Relaxed structures from a DFT study of these cases:
- Sn on In's site with added H near the interface of amorphous HfO2 on amorphous In2O3
- Sn on In's site near the interface of amorphous HfO2 on amorphous In2O3

They can include metastable forms and reference structures, such as a clean host or a free molecule. Learned potentials proposed many of the starting structures, and made any amorphous part.

A periodic cell (HHf40In51O158Sn, charge +2), relaxed in r2SCAN:
251
Lattice="11 0 0 0 11 0 0 0 26.2338" pbc="T T T"
Hf 7.703 8.184 0.24
Hf 5.591 5.473 0.31
O 5.798 9.52 0.266
In 1.817 5.628 0.445
O 10.742 4.631 0.525
O 3.866 6.43 0.519
O 9.487 7.168 0.47
In 9.77 0.272 0.563
O 1.029 0.825 0.605
O 7.66 0.948 0.675
O 2.567 3.671 1.007
O 2.628 9.588 1.211
In 4.281 8.308 1.297
In 5.699 0.375 1.395
O 3.713 1.281 1.6
In 0.657 2.889 1.566
O 6.455 7.246 1.607
O 8.662 9.52 1.598
O 9.839 1.904 1.924
In 7.873 2.889 1.945
In 10.772 8.559 1.923
O 5.495 4.687 2.126
O 1.159 6.955 2.124
In 10.036 5.701 2.337
In 2.102 0.178 2.508
O 6.016 2.099 2.548
In 4.119 3.122 2.688
O 0.643 4.548 3.027
O 8.241 4.786 2.978
O 0.235 10.177 3.25
O 4.222 7.482 3.32
O 5.771 10.223 3.269
O 1.234 1.875 3.423
In 6.146 6.209 3.433
In 7.684 9.232 3.377
O 9.698 7.513 3.487
In 2.211 6.386 3.84
O 8.161 2.078 3.926
In 10.085 1.151 3.966
O 3.318 4.52 4.158
In 6.37 1.044 4.5
O 2.825 10.528 4.504
O 4.347 2.084 4.605
O 7.076 7.706 4.553
In 1.352 3.588 4.746
In 4.395 9.041 4.794
O 8.303 10.622 4.79
In 8.146 3.902 5.017
O 10.249 3.093 5.098
In 0.987 9.636 5.242
O 6.305 5.168 5.27
O 2.329 7.986 5.28
In 9.021 7.348 5.515
O 1.223 5.558 5.68
O 10.795 0.421 5.831
In 4.774 3.795 5.784
H 10.111 2.834 6.049
In 3.333 0.907 6.084
O 6.731 2.587 6.09
O 9.094 5.398 6.091
O 5.312 10.827 6.104
O 10.458 8.726 6.415
O 1.805 2.474 6.484
O 4.756 8.012 6.606
In 9.056 10.319 6.711
In 2.693 6.671 7.005
In 6.132 6.398 7.118
In 10.775 4.977 7.247
O 4.288 5.254 7.246
O 7.771 7.962 7.168
O 4.281 2.376 7.41
O 1.993 10.876 7.473
Sn 0.479 1.374 7.599
O 10.041 2.879 7.625
In 6.129 1.413 7.698
In 5.848 9.355 7.895
O 7.517 10.804 8.065
O 1.685 4.959 8.203
O 10.291 10.93 8.418
O 10.306 6.637 8.497
In 3.016 3.493 8.598
O 7.383 5.151 8.585
O 1.901 7.643 8.627
In 0.28 8.894 8.655
O 4.765 10.96 8.867
In 8.328 7.125 9.119
O 6.036 7.611 9.072
O 1.546 1.98 9.334
In 8.757 3.416 9.344
O 6.712 2.378 9.476
In 2.727 0.115 9.551
O 9.502 8.85 9.782
O 10.526 4.324 9.925
In 0.939 5.978 9.859
In 8.684 10.791 10.042
In 6.081 4.478 10.122
O 4.105 4.05 10.233
O 1.37 9.825 10.373
O 9.37 1.759 10.634
In 5.652 0.812 10.698
O 6.667 9.966 10.772
In 0.374 2.832 11.11
In 5.694 7.943 11.148
O 3.675 0.955 11.242
O 7.921 7.247 11.22
O 7.859 4.22 11.267
O 3.571 7.372 11.265
O 1.704 4.719 11.542
O 0.456 7.13 11.504
O 5.752 5.84 11.715
In 9.663 8.236 11.89
In 1.996 8.562 11.91
In 3.696 5.368 12.001
O 8.967 10.261 12.122
O 6.686 1.219 12.415
In 8.287 2.565 12.427
O 1.113 1.702 12.773
O 10.229 3.665 12.839
In 7.678 5.793 12.767
In 3.185 2.089 12.906
In 0.235 5.495 13.015
O 4.429 3.668 13.154
O 5.813 8.643 13.167
In 7.065 10.285 13.163
O 0.194 9.014 13.335
O 9.494 6.744 13.464
O 3.127 9.054 13.572
In 10.19 10.785 13.713
O 9.266 1.6 14.027
O 7.201 3.492 14.158
O 3.998 6.08 14.189
O 1.495 4.097 14.301
O 3.699 0.978 14.574
Hf 0.17 2.659 14.562
O 6.709 6.015 14.601
Hf 4.535 8.097 14.739
O 8.789 9.341 14.684
Hf 5.389 4.316 14.829
O 0.815 6.516 14.784
In 2.244 10.446 14.798
O 6.888 0.354 15.12
O 0.513 0.563 15.158
Hf 10.468 7.989 15.196
Hf 7.944 2.228 15.621
O 9.688 3.629 15.649
Hf 2.44 5.533 15.555
O 6.224 8.454 15.824
O 1.193 8.894 15.756
O 3.578 3.86 15.946
O 3.859 9.77 16.096
Hf 4.922 0.633 16.2
O 5.902 2.619 16.263
O 9.221 6.533 16.297
O 3.363 7.22 16.355
Hf 7.144 6.832 16.465
Hf 8.051 10.065 16.5
O 9.135 0.816 16.575
O 0.907 2.466 16.6
O 5.692 5.361 16.733
O 10.022 9.355 16.922
Hf 9.404 4.728 17.284
Hf 0.091 0.799 17.408
O 1.752 5.088 17.406
Hf 2.286 8.566 17.391
O 8.041 3.233 17.485
O 6.247 10.733 17.483
O 3.646 1.187 17.626
Hf 2.568 3.144 17.654
O 7.814 8.371 17.793
O 1.498 10.44 17.919
Hf 6.244 3.99 18.022
O 0.669 7.511 18.14
O 7.648 5.616 18.268
O 4.399 3.453 18.577
O 10.61 4.47 18.802
Hf 9.92 8.632 18.829
O 8.47 10.392 18.829
O 10.064 1.577 19.046
O 1.484 1.702 18.966
Hf 6.56 9.689 19.136
O 3.171 9.062 19.224
Hf 2.913 0.179 19.375
Hf 1.21 5.848 19.369
O 5.825 7.854 19.402
O 3.154 6.264 19.619
O 2.121 3.911 19.666
O 9.065 7.193 19.925
O 4.958 10.76 19.904
Hf 0.225 2.946 20.134
O 6.136 4.474 20.112
Hf 7.144 6.412 20.212
O 10.483 9.91 20.279
Hf 8.933 0.603 20.432
Hf 4.073 3.702 20.534
Hf 4.021 7.688 20.53
O 7.198 1.812 20.618
O 0.513 7.438 20.667
O 3.659 1.73 20.806
O 7.171 10.247 21.077
O 0.267 4.923 21.211
O 1.922 10.763 21.221
O 8.416 5.153 21.326
O 9.57 2.496 21.361
Hf 5.606 0.798 21.527
O 5.477 6.652 21.527
Hf 0.844 9.113 21.745
Hf 7.439 3.509 21.842
Hf 9.906 6.545 21.838
O 1.075 2.474 22.002
O 3.187 4.74 22.022
O 7.801 7.608 22.019
O 2.794 8.088 22.083
O 5.368 2.87 22.183
O 9.312 0.127 22.388
O 10.019 8.526 22.672
O 4.25 10.934 22.735
Hf 2.461 1.068 22.816
Hf 8.047 9.554 22.888
Hf 1.321 4.447 23.014
O 0.662 6.469 23.226
Hf 10.242 1.778 23.271
O 6.455 4.792 23.255
Hf 6.461 6.824 23.383
O 6.782 0.356 23.527
O 8.255 2.898 23.567
Hf 4.441 4.388 23.632
O 6.154 8.86 23.656
O 0.8 0.579 23.818
O 2.975 2.822 23.826
O 9.239 6.274 23.932
O 1.154 9.023 23.858
O 4.542 6.435 23.989
Hf 2.621 7.321 24.021
O 10.826 3.613 24.08
O 2.467 5.227 24.549
Hf 5.005 10.326 24.536
Hf 10.475 7.85 24.7
O 8.59 8.976 24.813
O 3.107 0.417 24.873
O 9.314 1.149 24.988
O 3.516 8.906 25.003
Hf 7.363 1.772 25.05
In 9.292 4.6 25.163
O 6.89 6.601 25.422
O 5.421 1.149 25.566
O 4.893 3.885 25.552
O 1.256 7.359 25.647
Hf 1.758 10.1 25.578
In 3.461 2.238 25.887
O 7.694 3.671 26.168
O 10.847 9.511 26.224

A periodic cell (HHf40In51O158Sn, charge +2), relaxed in r2SCAN:
251
Lattice="11 0 0 0 11 0 0 0 26.2338" pbc="T T T"
O 10.884 9.506 0.018
Hf 7.721 8.136 0.193
Hf 5.7 5.412 0.332
O 9.538 7.151 0.257
O 5.831 9.444 0.303
O 10.989 4.591 0.45
In 1.849 5.675 0.486
O 3.975 6.364 0.506
In 9.823 0.247 0.616
O 1.06 0.843 0.591
O 7.722 0.901 0.742
O 2.72 3.669 1.01
O 2.752 9.671 1.122
In 4.242 8.25 1.289
In 5.727 0.331 1.403
In 0.762 2.915 1.435
O 3.782 1.262 1.606
O 6.628 7.095 1.62
O 8.701 9.358 1.642
In 10.75 8.298 1.849
O 9.911 1.987 1.904
In 7.929 2.853 2.035
O 1.55 7.216 2.042
O 5.603 4.578 2.139
In 2.122 0.153 2.447
O 6.107 2.005 2.65
In 4.192 3.066 2.689
O 1.026 4.735 2.945
O 0.196 10.191 3.128
O 8.231 4.666 3.205
O 1.373 1.934 3.335
O 4.329 7.445 3.314
In 7.552 9.196 3.308
O 5.678 10.175 3.282
In 6.409 6.004 3.45
In 10.177 5.335 3.631
In 2.402 6.383 3.732
O 10.058 7.452 3.734
In 10.298 1.372 3.926
O 8.269 1.923 4.068
O 3.483 4.495 4.21
O 7.14 7.623 4.503
O 2.736 10.488 4.485
In 6.396 0.932 4.56
O 4.37 2.02 4.626
In 1.545 3.581 4.705
O 10.403 3.391 4.78
In 4.342 8.999 4.772
O 8.009 10.392 4.943
In 0.849 9.484 5.007
O 2.312 7.963 5.232
In 8.244 3.663 5.309
O 6.395 5.084 5.409
O 1.253 5.538 5.614
In 8.94 7.532 5.606
O 10.746 0.5 5.797
In 4.832 3.734 5.802
O 9.24 5.505 5.763
In 3.297 0.853 6.026
O 6.716 2.456 6.181
O 5.212 10.745 6.167
O 1.757 2.353 6.447
O 10.426 8.845 6.468
O 4.67 7.965 6.616
In 9.028 10.477 6.701
In 2.662 6.641 6.946
In 10.747 5.011 7.115
In 6.047 6.365 7.151
O 7.647 7.92 7.214
O 4.225 5.187 7.263
O 4.199 2.327 7.405
Sn 0.217 1.627 7.512
O 9.76 3.047 7.488
H 2.613 9.689 7.509
O 2.168 10.554 7.484
In 6.02 1.366 7.805
In 5.799 9.337 7.89
O 7.472 10.804 8.103
O 1.608 4.938 8.15
O 10.28 0.07 8.39
O 10.213 6.599 8.431
O 1.828 7.66 8.53
In 3.008 3.538 8.573
O 7.337 5.149 8.591
In 0.238 8.955 8.626
O 4.693 10.945 8.958
In 8.272 7.139 9.128
O 5.951 7.615 9.097
O 1.453 1.987 9.196
In 8.679 3.475 9.363
O 6.615 2.395 9.539
In 2.652 0.225 9.638
O 9.461 8.902 9.72
In 0.863 5.973 9.8
O 10.506 4.288 9.889
In 8.603 10.825 10.051
O 4.042 4.131 10.215
In 6.027 4.496 10.157
O 1.334 9.843 10.35
O 9.304 1.793 10.614
In 5.57 0.834 10.797
O 6.619 9.998 10.807
In 0.312 2.838 11.118
O 7.899 7.287 11.205
O 3.518 7.399 11.241
In 5.636 7.986 11.157
O 3.587 1.132 11.27
O 7.825 4.26 11.278
O 0.41 7.145 11.436
O 1.659 4.738 11.514
O 5.718 5.886 11.716
In 9.645 8.265 11.862
In 1.949 8.574 11.909
In 3.652 5.41 12.004
O 8.964 10.283 12.098
In 8.25 2.598 12.441
O 6.685 1.219 12.455
O 1.025 1.672 12.743
O 10.194 3.691 12.836
In 7.643 5.845 12.768
In 3.066 2.217 13.002
In 0.205 5.511 12.984
O 4.435 3.705 13.125
O 5.803 8.654 13.169
In 7.08 10.281 13.196
O 0.184 9.021 13.296
O 9.473 6.776 13.435
O 3.12 9.087 13.542
In 10.21 10.817 13.671
O 9.249 1.613 14.02
O 7.191 3.515 14.162
O 1.529 4.043 14.238
O 3.963 6.105 14.164
O 3.665 1.017 14.577
Hf 0.131 2.67 14.577
O 6.679 6.041 14.594
Hf 4.515 8.118 14.738
O 8.788 9.375 14.658
Hf 5.378 4.335 14.826
O 0.781 6.487 14.758
In 2.238 10.461 14.796
O 6.882 0.368 15.125
O 0.503 0.578 15.142
Hf 10.447 8.001 15.184
Hf 2.422 5.536 15.538
Hf 7.928 2.239 15.624
O 9.674 3.653 15.64
O 1.187 8.885 15.718
O 6.212 8.472 15.808
O 3.57 3.875 15.922
O 3.856 9.78 16.07
Hf 4.912 0.648 16.198
O 5.889 2.63 16.251
O 9.203 6.548 16.27
O 3.341 7.223 16.336
Hf 7.129 6.854 16.467
Hf 8.051 10.085 16.501
O 9.133 0.837 16.569
O 0.892 2.48 16.586
O 5.679 5.376 16.724
O 10.014 9.353 16.896
Hf 9.388 4.75 17.286
Hf 0.084 0.817 17.416
O 1.732 5.088 17.379
Hf 2.261 8.566 17.383
O 8.031 3.246 17.477
O 6.241 10.752 17.479
O 3.639 1.195 17.618
Hf 2.558 3.154 17.655
O 7.809 8.388 17.77
O 1.491 10.449 17.887
Hf 6.233 4.004 18.018
O 0.652 7.511 18.106
O 7.643 5.63 18.249
O 4.388 3.462 18.557
O 10.6 4.478 18.788
Hf 9.918 8.642 18.822
O 8.474 10.403 18.813
O 10.06 1.595 19.041
O 1.479 1.711 18.95
Hf 6.56 9.702 19.133
O 3.16 9.08 19.192
Hf 2.91 0.186 19.375
Hf 1.2 5.855 19.362
O 5.824 7.866 19.36
O 2.119 3.922 19.645
O 3.138 6.295 19.565
O 9.051 7.211 19.901
O 4.953 10.753 19.906
Hf 0.223 2.96 20.141
O 6.126 4.484 20.088
Hf 7.14 6.422 20.204
O 10.493 9.931 20.25
Hf 8.933 0.619 20.433
Hf 4.08 3.697 20.528
Hf 4.018 7.7 20.492
O 7.197 1.819 20.6
O 0.497 7.447 20.626
O 3.659 1.728 20.787
O 7.178 10.262 21.065
O 0.273 4.931 21.19
O 1.921 10.78 21.211
O 8.418 5.155 21.29
O 9.57 2.508 21.354
Hf 5.611 0.804 21.528
O 5.472 6.672 21.485
Hf 0.845 9.12 21.716
Hf 7.443 3.511 21.838
Hf 9.899 6.545 21.829
O 1.079 2.486 22.002
O 3.184 4.737 21.994
O 7.796 7.613 21.995
O 2.785 8.101 22.03
O 5.363 2.872 22.156
O 9.324 0.141 22.383
O 10.017 8.537 22.63
O 4.26 10.941 22.737
Hf 2.462 1.079 22.824
Hf 8.055 9.569 22.885
Hf 1.314 4.459 23.019
O 6.45 4.804 23.203
O 0.679 6.487 23.191
Hf 10.228 1.808 23.292
Hf 6.452 6.828 23.35
O 6.79 0.348 23.541
O 8.205 2.815 23.536
Hf 4.437 4.407 23.62
O 6.17 8.857 23.654
O 0.809 0.618 23.842
O 2.99 2.831 23.823
O 1.165 9.061 23.81
O 9.255 6.285 23.894
O 4.533 6.456 23.919
O 10.762 3.671 24.028
Hf 2.624 7.328 23.978
O 2.49 5.237 24.528
Hf 5.029 10.321 24.53
Hf 10.485 7.879 24.665
O 8.609 9.029 24.796
O 3.139 0.433 24.868
O 3.535 8.908 24.948
O 9.349 1.159 25.033
Hf 7.416 1.782 25.092
In 9.414 4.768 25.342
O 6.896 6.577 25.377
O 5 3.858 25.503
Hf 1.776 10.101 25.545
O 5.481 1.114 25.606
O 1.293 7.393 25.602
In 3.545 2.24 25.877
O 7.789 3.685 26.23

A periodic cell (HHf40In51O158Sn, charge +2), relaxed in r2SCAN:
251
Lattice="11 0 0 0 11 0 0 0 26.2338" pbc="T T T"
O 10.886 9.512 0.018
Hf 7.722 8.158 0.195
Hf 5.625 5.461 0.31
O 9.529 7.172 0.273
O 5.835 9.486 0.274
O 10.967 4.601 0.445
In 1.822 5.694 0.514
O 3.921 6.421 0.517
In 9.824 0.251 0.626
O 1.059 0.847 0.588
O 7.717 0.907 0.747
O 2.704 3.685 1.004
O 2.777 9.677 1.133
In 4.298 8.281 1.343
In 5.713 0.356 1.391
In 0.75 2.917 1.415
O 3.767 1.282 1.603
O 6.525 7.196 1.624
O 8.686 9.37 1.653
O 9.9 2.002 1.901
In 10.739 8.324 1.868
In 7.91 2.864 2.006
O 5.575 4.616 2.108
O 1.525 7.232 2.058
In 2.113 0.161 2.452
O 6.082 2.033 2.644
In 4.179 3.084 2.686
O 0.997 4.753 2.932
O 0.193 10.193 3.106
O 8.185 4.696 3.16
O 1.348 1.949 3.322
In 7.517 9.21 3.311
O 5.637 10.181 3.26
In 6.317 6.053 3.446
O 4.316 7.447 3.364
In 10.134 5.352 3.585
O 10.056 7.462 3.746
In 2.371 6.409 3.752
In 10.275 1.429 3.935
O 8.238 1.954 4.047
O 3.478 4.506 4.186
O 7.153 7.621 4.495
O 2.702 10.523 4.505
In 6.35 0.948 4.552
O 4.339 2.009 4.648
In 1.54 3.599 4.672
O 10.377 3.441 4.798
In 4.291 9.026 4.812
O 7.947 10.429 4.939
In 0.818 9.525 5.012
In 8.155 3.714 5.228
O 2.284 8.003 5.238
O 6.331 5.078 5.386
O 1.294 5.562 5.612
In 8.944 7.534 5.62
O 9.196 5.502 5.732
O 10.729 0.513 5.767
In 4.775 3.721 5.817
In 3.234 0.853 6.089
O 6.706 2.457 6.192
O 5.157 10.724 6.171
O 1.776 2.486 6.441
O 10.4 8.879 6.473
O 4.66 7.92 6.615
In 9.007 10.524 6.674
In 10.756 4.923 7.002
In 2.652 6.699 6.953
In 6.034 6.324 7.165
O 7.622 7.884 7.213
O 4.173 5.18 7.276
Sn 0.393 1.497 7.537
O 4.187 2.32 7.455
O 9.935 2.985 7.595
O 1.865 10.938 7.582
In 5.992 1.32 7.784
In 5.78 9.289 7.891
O 7.447 10.767 8.089
O 1.525 4.907 8.2
O 10.193 0.094 8.401
O 10.169 6.433 8.37
O 1.765 7.664 8.539
In 3.009 3.595 8.589
O 7.339 5.076 8.562
In 0.361 9.169 8.583
O 4.711 10.903 8.953
In 8.319 7.109 9.089
O 5.947 7.556 9.098
In 8.617 3.291 9.224
O 1.439 2.101 9.326
O 6.634 2.348 9.523
In 2.681 0.266 9.587
In 0.833 6.074 9.741
O 9.568 8.844 9.694
In 8.638 10.76 10.027
O 10.273 4.4 10.126
O 4.09 4.125 10.225
In 6.072 4.492 10.169
O 1.382 9.894 10.386
O 9.341 1.775 10.607
In 5.607 0.764 10.785
O 6.664 9.941 10.785
H 9.67 4.66 10.85
In 0.374 2.793 11.128
O 7.95 7.236 11.172
O 3.536 7.375 11.242
In 5.664 7.949 11.153
O 3.634 1.099 11.257
O 7.881 4.247 11.274
O 1.641 4.701 11.449
O 0.458 7.122 11.465
O 5.744 5.862 11.74
In 9.684 8.241 11.841
In 1.988 8.584 11.903
In 3.654 5.381 11.986
O 8.998 10.257 12.081
O 6.718 1.176 12.44
In 8.271 2.567 12.428
O 1.067 1.644 12.784
O 10.232 3.676 12.81
In 7.659 5.838 12.786
In 3.121 2.164 12.984
In 0.266 5.497 13.005
O 4.438 3.694 13.128
O 5.834 8.629 13.16
In 7.124 10.248 13.208
O 0.211 9.008 13.299
O 9.502 6.753 13.425
O 3.149 9.083 13.547
In 10.246 10.809 13.654
O 9.279 1.603 14.011
O 7.206 3.5 14.144
O 1.536 4.056 14.238
O 3.979 6.094 14.162
O 3.695 0.994 14.58
Hf 0.16 2.658 14.582
O 6.693 6.028 14.605
Hf 4.537 8.106 14.737
O 8.807 9.377 14.651
Hf 5.391 4.324 14.826
O 0.802 6.488 14.78
In 2.256 10.45 14.806
O 6.904 0.361 15.124
O 0.516 0.561 15.158
Hf 10.467 8 15.185
Hf 2.446 5.533 15.549
Hf 7.948 2.23 15.616
O 9.692 3.646 15.628
O 1.207 8.878 15.727
O 6.236 8.468 15.8
O 3.584 3.864 15.921
O 3.875 9.769 16.08
Hf 4.932 0.638 16.205
O 5.909 2.624 16.246
O 9.213 6.542 16.266
O 3.368 7.218 16.34
Hf 7.143 6.847 16.477
Hf 8.069 10.078 16.503
O 9.149 0.831 16.568
O 0.912 2.477 16.582
O 5.692 5.365 16.729
O 10.025 9.334 16.895
Hf 9.405 4.743 17.279
Hf 0.103 0.811 17.416
O 1.757 5.084 17.387
Hf 2.284 8.559 17.391
O 8.049 3.24 17.467
O 6.261 10.745 17.481
O 3.654 1.188 17.618
Hf 2.576 3.147 17.659
O 7.816 8.381 17.776
O 1.504 10.438 17.895
Hf 6.253 3.996 18.021
O 0.672 7.505 18.112
O 7.662 5.621 18.253
O 4.407 3.455 18.558
O 10.617 4.474 18.782
Hf 9.937 8.635 18.829
O 8.491 10.395 18.811
O 1.493 1.706 18.947
O 10.074 1.591 19.038
Hf 6.575 9.694 19.135
O 3.175 9.071 19.203
Hf 2.924 0.179 19.381
Hf 1.214 5.851 19.368
O 5.835 7.859 19.374
O 2.133 3.915 19.648
O 3.153 6.288 19.575
O 9.063 7.208 19.904
O 4.966 10.748 19.904
Hf 0.235 2.956 20.14
O 6.139 4.483 20.089
Hf 7.15 6.418 20.212
O 10.505 9.928 20.255
Hf 8.944 0.615 20.429
Hf 4.091 3.694 20.528
Hf 4.031 7.691 20.51
O 7.206 1.816 20.595
O 0.507 7.448 20.631
O 3.67 1.725 20.784
O 7.19 10.258 21.061
O 0.285 4.93 21.187
O 1.932 10.774 21.212
O 9.582 2.504 21.349
O 8.43 5.152 21.297
Hf 5.62 0.8 21.529
O 5.484 6.662 21.506
Hf 0.855 9.117 21.727
Hf 7.454 3.505 21.836
Hf 9.908 6.546 21.834
O 1.088 2.483 21.999
O 3.196 4.739 21.994
O 7.805 7.61 21.994
O 2.793 8.087 22.045
O 5.373 2.87 22.154
O 9.328 0.139 22.379
O 10.022 8.538 22.637
O 4.264 10.941 22.733
Hf 2.47 1.077 22.825
Hf 8.057 9.569 22.882
Hf 1.322 4.458 23.022
O 6.466 4.794 23.212
O 0.669 6.48 23.202
Hf 10.236 1.799 23.29
Hf 6.483 6.817 23.367
O 6.793 0.341 23.529
O 8.218 2.803 23.527
Hf 4.447 4.405 23.616
O 6.174 8.848 23.652
O 0.815 0.611 23.834
O 2.994 2.832 23.82
O 1.17 9.055 23.818
O 9.236 6.293 23.897
O 10.768 3.665 24.023
O 4.562 6.444 23.962
Hf 2.635 7.324 23.997
O 2.494 5.239 24.526
Hf 5.035 10.32 24.531
Hf 10.484 7.883 24.675
O 8.605 9.036 24.799
O 3.141 0.434 24.871
O 3.539 8.914 24.939
O 9.357 1.143 25.031
Hf 7.426 1.776 25.087
In 9.404 4.755 25.321
O 6.909 6.574 25.405
O 4.979 3.876 25.511
O 5.48 1.136 25.59
O 1.289 7.397 25.607
Hf 1.788 10.094 25.555
In 3.535 2.248 25.875
O 7.806 3.651 26.199

A periodic cell (HHf40In51O158Sn, charge +2), relaxed in r2SCAN:
251
Lattice="11 0 0 0 11 0 0 0 26.2338" pbc="T T T"
O 10.897 9.544 0.005
Hf 7.712 8.253 0.206
O 5.832 9.592 0.244
Hf 5.51 5.574 0.285
In 9.774 0.276 0.498
O 10.758 4.696 0.528
In 1.805 5.675 0.464
O 9.5 7.224 0.453
O 1.12 0.878 0.611
O 3.826 6.559 0.562
O 7.671 0.995 0.652
O 2.539 3.732 1.05
O 2.688 9.637 1.226
In 5.74 0.475 1.387
In 4.373 8.409 1.397
O 8.693 9.591 1.535
O 3.772 1.377 1.624
In 0.636 2.917 1.594
O 6.472 7.378 1.641
O 9.852 1.855 1.867
In 10.779 8.597 1.94
In 7.973 2.965 1.976
O 5.477 4.787 2.095
O 1.086 6.891 2.236
In 10.005 5.778 2.352
In 2.165 0.229 2.535
O 6.138 2.184 2.6
In 4.161 3.212 2.692
O 8.18 4.903 3.008
O 0.269 4.359 3.127
O 5.816 10.305 3.198
In 7.682 9.281 3.291
O 0.307 10.172 3.271
In 6.283 6.236 3.423
O 4.274 7.566 3.385
O 9.515 7.643 3.43
O 1.192 1.882 3.485
In 10.145 1.058 3.889
In 2.374 6.54 3.887
O 8.408 2.238 4
O 3.251 4.56 4.114
In 6.483 1.144 4.483
O 2.914 10.566 4.476
O 4.38 2.172 4.562
O 6.921 7.899 4.595
O 8.379 10.68 4.706
In 1.274 3.651 4.801
In 4.581 9.109 4.908
In 8.278 4.011 5.117
O 6.313 5.224 5.26
In 1.1 9.7 5.325
O 2.46 8.097 5.38
In 8.889 7.619 5.51
O 1.311 5.726 5.582
O 10.857 0.485 5.791
O 10.322 3.532 5.814
In 4.806 3.839 5.759
In 3.401 0.959 6.031
O 5.398 10.949 5.998
O 6.785 2.65 6.07
O 8.915 5.712 6.12
O 10.441 8.806 6.379
O 1.841 2.487 6.515
In 9.123 10.517 6.692
H 9.819 2.787 6.833
O 4.814 8.1 6.771
In 10.784 5.263 6.987
In 6.159 6.404 7.107
In 2.794 6.762 7.063
O 4.307 5.276 7.222
O 7.708 8.019 7.298
O 4.329 2.413 7.374
O 2.041 10.848 7.372
Sn 0.527 1.318 7.588
In 6.152 1.396 7.64
O 9.626 2.188 7.693
O 7.582 10.848 8.041
O 1.656 4.983 8.09
In 6.001 9.266 8.214
O 10.42 10.787 8.436
In 2.977 3.495 8.502
O 10.314 6.641 8.508
O 7.435 5.026 8.567
O 1.902 7.614 8.692
In 0.247 8.81 8.677
O 4.741 10.95 8.772
In 8.32 7.008 9.15
O 6.017 7.317 9.152
O 1.565 1.925 9.308
In 8.706 3.296 9.324
In 2.732 0.043 9.498
O 6.665 2.304 9.486
O 10.546 4.144 9.724
In 0.898 5.863 9.817
O 9.482 8.762 9.826
In 8.723 10.717 10.005
In 6.064 4.443 10.082
O 4.07 4.044 10.16
O 1.38 9.789 10.387
O 6.621 9.78 10.389
In 5.662 0.676 10.631
O 9.371 1.657 10.672
In 0.347 2.769 11.083
O 3.692 0.839 11.218
O 7.856 4.119 11.241
In 5.715 7.791 11.195
O 7.921 7.119 11.255
O 3.582 7.285 11.314
O 1.659 4.632 11.502
O 0.447 7.05 11.48
O 5.75 5.7 11.779
In 9.643 8.156 11.9
In 1.996 8.492 11.881
In 3.668 5.267 11.962
O 8.878 10.166 12.118
O 6.685 1.023 12.364
In 8.233 2.451 12.393
O 1.099 1.655 12.762
O 10.211 3.629 12.804
In 7.713 5.64 12.791
In 3.195 1.984 12.854
In 0.235 5.456 13.016
O 5.787 8.644 13.134
O 4.371 3.605 13.161
O 0.168 8.975 13.319
In 7.096 10.207 13.331
O 9.494 6.692 13.489
O 3.092 9.016 13.571
In 10.203 10.774 13.628
O 9.245 1.561 14.013
O 7.173 3.448 14.097
O 4.011 6.041 14.205
O 1.465 4.091 14.302
Hf 0.154 2.637 14.543
O 3.695 0.943 14.571
O 6.746 5.963 14.613
Hf 4.5 8.07 14.73
O 8.78 9.352 14.711
Hf 5.359 4.304 14.812
O 0.822 6.519 14.773
In 2.227 10.427 14.792
O 0.488 0.539 15.136
O 6.883 0.366 15.155
Hf 10.47 7.977 15.194
Hf 7.939 2.241 15.613
O 9.672 3.627 15.626
Hf 2.429 5.521 15.555
O 6.2 8.435 15.786
O 1.182 8.885 15.763
O 3.564 3.846 15.945
O 3.842 9.759 16.103
Hf 4.907 0.628 16.208
O 5.896 2.628 16.249
O 9.231 6.542 16.306
O 3.345 7.215 16.346
Hf 7.138 6.833 16.452
Hf 8.067 10.09 16.541
O 9.127 0.845 16.587
O 0.901 2.451 16.583
O 5.672 5.371 16.726
O 10.034 9.392 16.945
Hf 9.403 4.731 17.276
Hf 0.087 0.79 17.404
O 1.743 5.085 17.407
Hf 2.293 8.575 17.395
O 8.029 3.25 17.471
O 6.232 10.723 17.489
O 3.646 1.194 17.632
Hf 2.559 3.141 17.656
O 7.803 8.379 17.784
O 1.513 10.446 17.917
Hf 6.231 4.007 18.015
O 0.674 7.518 18.146
O 7.645 5.625 18.259
O 4.389 3.465 18.576
O 10.604 4.48 18.801
Hf 9.937 8.639 18.839
O 8.46 10.402 18.83
O 10.068 1.586 19.039
O 1.484 1.708 18.963
Hf 6.551 9.694 19.147
O 3.167 9.062 19.24
Hf 2.912 0.186 19.386
Hf 1.207 5.858 19.376
O 5.818 7.86 19.415
O 3.157 6.262 19.628
O 2.115 3.92 19.67
O 9.07 7.197 19.921
O 4.954 10.772 19.907
Hf 0.226 2.959 20.132
O 6.128 4.5 20.105
Hf 7.147 6.426 20.209
O 10.493 9.925 20.273
Hf 8.926 0.628 20.423
Hf 4.069 3.726 20.534
Hf 4.02 7.686 20.546
O 7.196 1.837 20.611
O 0.52 7.457 20.673
O 3.66 1.752 20.806
O 7.169 10.272 21.076
O 0.27 4.949 21.214
O 1.926 10.783 21.228
O 9.569 2.523 21.345
O 8.407 5.181 21.34
Hf 5.605 0.821 21.528
O 5.486 6.667 21.554
Hf 7.436 3.529 21.843
Hf 9.905 6.573 21.845
Hf 0.854 9.132 21.755
O 1.079 2.501 22.001
O 3.196 4.771 22.032
O 7.808 7.644 22.009
O 2.799 8.089 22.1
O 5.366 2.896 22.184
O 9.321 0.154 22.369
O 10.03 8.554 22.668
O 4.253 10.954 22.731
Hf 2.468 1.095 22.825
Hf 8.054 9.587 22.883
Hf 1.326 4.48 23.023
Hf 10.247 1.81 23.256
O 6.463 4.803 23.279
O 0.645 6.491 23.256
Hf 6.501 6.836 23.393
O 6.782 0.384 23.516
O 8.269 2.921 23.55
Hf 4.446 4.41 23.642
O 6.189 8.875 23.684
O 0.806 0.611 23.817
O 2.965 2.859 23.839
O 9.206 6.323 23.929
O 1.168 9.049 23.866
O 10.829 3.644 24.077
O 4.579 6.449 24.053
Hf 2.646 7.357 24.051
Hf 5.032 10.371 24.54
O 2.473 5.267 24.56
Hf 10.494 7.888 24.704
O 8.638 9.045 24.808
O 3.128 0.457 24.871
O 9.314 1.165 24.952
O 3.538 8.954 24.982
Hf 7.371 1.827 25.054
In 9.318 4.655 25.171
O 6.898 6.639 25.451
O 5.424 1.217 25.551
O 4.866 3.939 25.581
Hf 1.805 10.126 25.601
O 1.274 7.41 25.674
In 3.419 2.278 25.911
O 7.767 3.677 26.175
